Relaxed surfaces of Ba2Rh3In (R-3m)

Miller indices refer to the conventional cell with roughly a = 5.9 Å, c = 12.9 Å. A slab's termination, or an adsorbate's site, needn't be the most stable one. Unless it was free, the lattice is the bulk crystal's, which may come from another functional.

A (10-11) slab with N added as an adsorbate (8 Ba, 4 In, 1 N and 12 Rh atoms), relaxed in RPBE with the first 15 atoms held:
25
Lattice="6.0405 0 0 0 9.4858 0 0 0 25.5297" pbc="T T F"
Ba 0 6.23 6.827
Rh 3.02 5.602 7.099
Ba 3.02 2.206 7.211
In 3.02 7.635 8.829
In 0 2.793 9.067
Rh 1.399 0.366 9.219
Rh 4.642 0.366 9.219
Rh 1.621 4.946 9.246
Rh 4.419 4.946 9.246
Ba 0 7.321 10.751
Ba 3.02 2.651 10.908
Rh 3.02 8.987 11.416
Rh 0 4.215 11.614
Ba 0 1.065 12.122
Ba 3.02 5.881 12.279
Rh 1.392 8.2 13.829
Rh 4.648 8.2 13.829
In 3.02 0.856 13.932
Rh 1.552 3.357 14.083
Rh 4.489 3.357 14.083
In 0 5.68 14.061
N 3.02 4.229 14.787
Ba 0 0.841 16.027
Rh 0 7.492 16.047
Ba 3.02 6.621 16.199

A (10-11) slab with N added as an adsorbate (8 Ba, 4 In, 1 N and 12 Rh atoms), relaxed in RPBE with the first 15 atoms held:
25
Lattice="6.0405 0 0 0 9.4858 0 0 0 25.5297" pbc="T T F"
Ba 0 6.23 6.827
Rh 3.02 5.602 7.099
Ba 3.02 2.206 7.211
In 3.02 7.635 8.829
In 0 2.793 9.067
Rh 1.399 0.366 9.219
Rh 4.642 0.366 9.219
Rh 1.621 4.946 9.246
Rh 4.419 4.946 9.246
Ba 0 7.321 10.751
Ba 3.02 2.651 10.908
Rh 3.02 8.987 11.416
Rh 0 4.215 11.614
Ba 0 1.065 12.122
Ba 3.02 5.881 12.279
Rh 1.605 3.497 13.836
Rh 4.436 3.498 13.835
Rh 1.634 8.237 13.763
Rh 4.407 8.237 13.763
In 3.02 1.097 14.073
In 0 5.788 14.138
Rh 0 8.216 15.699
Ba 0 2.163 16.099
Ba 3.02 6.935 16.237
N 0 9.138 17.162

A (10-11) slab (8 Ba, 4 In and 12 Rh atoms), relaxed in RPBE with the first 15 atoms held:
24
Lattice="6.0405 0 0 0 9.4858 0 0 0 25.5297" pbc="T T F"
Ba 0 6.23 6.827
Rh 3.02 5.602 7.099
Ba 3.02 2.206 7.211
In 3.02 7.635 8.829
In 0 2.793 9.067
Rh 1.399 0.366 9.219
Rh 4.642 0.366 9.219
Rh 1.621 4.946 9.246
Rh 4.419 4.946 9.246
Ba 0 7.321 10.751
Ba 3.02 2.651 10.908
Rh 3.02 8.987 11.416
Rh 0 4.215 11.614
Ba 0 1.065 12.122
Ba 3.02 5.881 12.279
Rh 1.624 3.344 13.824
Rh 4.416 3.344 13.824
Rh 1.399 8.245 13.789
Rh 4.641 8.245 13.789
In 3.02 0.917 13.961
In 0 5.56 14.2
Ba 0 1.473 15.824
Rh 0 7.595 15.934
Ba 3.02 6.952 16.193
